Relaxed structures: P42/nmc ZrO2(101) on P63/mmc BN(0001)

2 cells of ZrO2(101) on 9 of BN(0001), with [010] along [11-20]; the film is strained by +4.4% and +2.8% in the plane and −3.3% along its normal. The learned potential PET-MAD placed the film on the substrate, for up to three pairs of terminations. DFT then relaxed up to 6 Å on each side of the interface, with the rest of the substrate held and the rest of the film rigid, and the same atoms of each slab alone.

The interface (54 B, 54 N, 56 O and 28 Zr atoms), relaxed in r2SCAN+rVV10:
192
Lattice="7.5069 0 0 -3.7534 6.5011 0 0 0 51.2" pbc="T T F"
N 1.268 0.723 6.68
N 3.77 0.723 6.68
N 6.272 0.723 6.68
B 0.017 1.445 6.68
B 2.519 1.445 6.68
B 5.021 1.445 6.68
N 0.016 2.89 6.68
N 2.519 2.89 6.68
N 5.021 2.89 6.68
B -1.234 3.612 6.68
B 1.268 3.612 6.68
B 3.77 3.612 6.68
N -1.235 5.057 6.68
N 1.268 5.057 6.68
N 3.77 5.057 6.68
B -2.486 5.779 6.68
B 0.017 5.779 6.68
B 2.519 5.779 6.68
B 1.242 0.713 10.003
B 3.744 0.713 10.003
B 6.246 0.713 10.003
N -0.01 1.436 10.003
N 2.493 1.436 10.003
N 4.995 1.436 10.003
B -0.01 2.88 10.003
B 2.493 2.88 10.003
B 4.995 2.88 10.003
N -1.261 3.603 10.003
N 1.241 3.603 10.003
N 3.744 3.603 10.003
B -1.261 5.047 10.003
B 1.242 5.047 10.003
B 3.744 5.047 10.003
N -2.512 5.77 10.003
N -0.01 5.77 10.003
N 2.492 5.77 10.003
N 1.251 0.722 13.372
N 3.753 0.722 13.372
N 6.256 0.722 13.372
B 0 1.445 13.372
B 2.502 1.445 13.372
B 5.005 1.445 13.372
N 0 2.889 13.372
N 2.502 2.889 13.372
N 5.005 2.889 13.372
B -1.251 3.612 13.372
B 1.251 3.612 13.372
B 3.753 3.612 13.372
N -1.251 5.056 13.372
N 1.251 5.056 13.372
N 3.753 5.056 13.372
B -2.502 5.779 13.372
B 0 5.779 13.372
B 2.502 5.779 13.372
B 1.251 0.722 16.608
B 3.753 0.722 16.608
B 6.256 0.722 16.608
N 0 1.445 16.608
N 2.502 1.445 16.608
N 5.005 1.445 16.608
B 0 2.889 16.608
B 2.502 2.889 16.608
B 5.005 2.889 16.608
N -1.251 3.612 16.608
N 1.251 3.612 16.608
N 3.753 3.612 16.608
B -1.251 5.056 16.608
B 1.251 5.056 16.608
B 3.753 5.056 16.608
N -2.502 5.779 16.608
N 0 5.779 16.608
N 2.502 5.779 16.608
N 1.238 0.739 19.936
N 3.74 0.739 19.938
N 6.242 0.74 19.922
B -0.014 1.463 19.927
B 2.488 1.462 19.93
B 4.992 1.462 19.926
N -0.014 2.906 19.922
N 2.489 2.906 19.927
N 4.991 2.906 19.925
B -1.264 3.628 19.928
B 1.236 3.628 19.926
B 3.74 3.628 19.922
N -1.265 5.073 19.93
N 1.237 5.073 19.921
N 3.74 5.073 19.917
B -2.516 5.796 19.925
B -0.014 5.795 19.928
B 2.488 5.796 19.921
N 2.483 5.803 22.974
N 3.732 3.627 23.112
B 1.248 5.065 23.133
B 3.724 5.075 23.051
B 6.251 0.733 23.188
B 4.993 2.919 23.232
N -2.53 5.795 23.223
N 4.991 1.458 23.308
B 2.481 2.927 23.306
N -1.285 3.637 23.285
N 1.253 3.641 23.289
B -1.274 5.059 23.256
N -0.011 5.793 23.295
B 1.212 0.734 23.386
B 3.745 0.733 23.369
N -0.025 1.438 23.408
N 2.487 1.464 23.587
B -0.018 2.932 23.756
O -0.015 3.026 25.288
O 4.215 2.812 25.899
O 2.488 5.531 25.859
O -1.308 5.772 26.011
Zr 4.351 4.807 26.278
Zr 0.604 4.758 26.411
Zr 2.638 1.428 26.472
Zr 6.242 1.659 26.478
O 4.459 0.54 26.936
O 0.579 0.841 26.92
O 1.989 3.28 27.254
O -1.252 3.486 27.34
O 4.117 4.966 28.264
O 0.524 4.96 28.471
O 2.547 1.146 28.619
O 6.239 1.252 28.667
Zr 0.639 0.343 29.133
Zr 4.448 0.353 29.173
Zr 2.432 3.637 29.238
Zr -1.258 3.613 29.335
O 0.59 2.73 29.793
O 4.317 2.798 29.753
O -1.487 5.502 30.087
O 2.408 5.532 30.092
O 0.541 0.543 31.203
O 4.294 0.543 31.203
O -1.328 3.267 31.527
O 2.425 3.267 31.527
Zr 0.546 2.425 32.014
Zr 4.299 2.425 32.014
Zr -1.33 5.717 32.136
Zr 2.423 5.717 32.136
O 0.544 4.871 32.624
O 4.298 4.871 32.624
O 2.425 1.094 32.947
O 6.178 1.094 32.947
O 0.541 2.646 34.064
O 4.294 2.646 34.064
O -1.328 5.369 34.388
O 2.425 5.369 34.388
Zr 0.546 4.527 34.876
Zr 4.299 4.527 34.876
Zr 2.423 1.318 34.997
Zr 6.177 1.318 34.997
O 0.544 0.472 35.485
O 4.298 0.472 35.485
O -1.329 3.197 35.809
O 2.425 3.197 35.809
O 0.541 4.748 36.926
O 4.294 4.748 36.926
O 2.425 0.971 37.25
O 6.179 0.971 37.25
Zr 0.546 0.129 37.737
Zr 4.299 0.129 37.737
Zr -1.33 3.421 37.858
Zr 2.423 3.421 37.858
O 0.544 2.574 38.347
O 4.298 2.574 38.347
O -1.329 5.299 38.67
O 2.425 5.299 38.67
O 0.704 0.35 39.776
O 4.457 0.35 39.776
O -1.39 3.058 40.096
O 2.363 3.058 40.096
Zr 0.448 2.224 40.586
Zr 4.201 2.224 40.586
Zr -1.518 5.492 40.724
Zr 2.236 5.492 40.724
O 0.396 4.63 41.202
O 4.149 4.63 41.202
O 2.637 0.839 41.564
O 6.391 0.839 41.564
O 0.828 2.451 42.572
O 4.582 2.451 42.572
O -1.486 5.066 42.907
O 2.267 5.066 42.907
Zr 0.301 4.276 43.386
Zr 4.055 4.276 43.386
Zr 2.402 1.099 43.574
Zr 6.156 1.099 43.574
O 0.493 0.14 44.062
O 4.246 0.14 44.062
O -0.944 2.911 44.393
O 2.809 2.911 44.393

The strained slab of P42/nmc ZrO2(101) alone (56 O and 28 Zr atoms), relaxed in r2SCAN+rVV10:
84
Lattice="7.5069 0 0 -3.7534 6.5011 0 0 0 33.6" pbc="T T F"
O -0.012 3.069 7.321
O 2.503 5.397 7.528
O 4.228 2.72 7.557
O -1.347 5.785 7.784
Zr 0.676 4.721 8.231
Zr 4.311 4.696 8.176
Zr 2.675 1.364 8.437
Zr 6.269 1.807 8.385
O 4.522 0.519 8.852
O 0.588 0.907 8.862
O 2.156 3.296 9.131
O -1.559 3.545 9.302
O 3.959 5.063 10.133
O 0.506 4.896 10.312
O 2.59 1.118 10.522
O 6.25 1.298 10.62
Zr 0.646 0.368 11.025
Zr 4.494 0.288 11.067
Zr 2.479 3.648 11.146
Zr -1.209 3.591 11.276
O 0.632 2.714 11.691
O 4.325 2.85 11.684
O -1.487 5.488 11.982
O 2.343 5.526 12.01
O 0.546 0.541 13.112
O 4.299 0.541 13.112
O -1.323 3.264 13.436
O 2.43 3.264 13.436
Zr 0.551 2.422 13.923
Zr 4.305 2.422 13.923
Zr -1.325 5.714 14.045
Zr 2.428 5.714 14.045
O 0.55 4.868 14.533
O 4.303 4.868 14.533
O 2.43 1.092 14.857
O 6.184 1.092 14.857
O 0.546 2.643 15.973
O 4.299 2.643 15.973
O -1.323 5.367 16.297
O 2.43 5.367 16.297
Zr 0.551 4.525 16.785
Zr 4.304 4.525 16.785
Zr 2.428 1.316 16.906
Zr 6.182 1.316 16.906
O 0.55 0.469 17.394
O 4.303 0.469 17.394
O -1.323 3.194 17.718
O 2.43 3.194 17.718
O 0.546 4.746 18.835
O 4.299 4.746 18.835
O 2.43 0.968 19.159
O 6.184 0.968 19.159
Zr 0.551 0.126 19.646
Zr 4.304 0.126 19.646
Zr -1.325 3.418 19.767
Zr 2.428 3.418 19.767
O 0.55 2.572 20.256
O 4.303 2.572 20.256
O -1.323 5.297 20.579
O 2.43 5.297 20.579
O 0.709 0.347 21.686
O 4.463 0.347 21.686
O -1.385 3.055 22.005
O 2.368 3.055 22.005
Zr 0.453 2.221 22.495
Zr 4.207 2.221 22.495
Zr -1.512 5.49 22.633
Zr 2.241 5.49 22.633
O 0.401 4.627 23.111
O 4.154 4.627 23.111
O 2.643 0.837 23.473
O 6.396 0.837 23.473
O 0.833 2.449 24.481
O 4.587 2.449 24.481
O -1.481 5.064 24.817
O 2.273 5.064 24.817
Zr 0.307 4.273 25.296
Zr 4.06 4.273 25.296
Zr 2.408 1.096 25.483
Zr 6.161 1.096 25.483
O 0.498 0.137 25.971
O 4.251 0.137 25.971
O -0.939 2.908 26.302
O 2.814 2.908 26.302
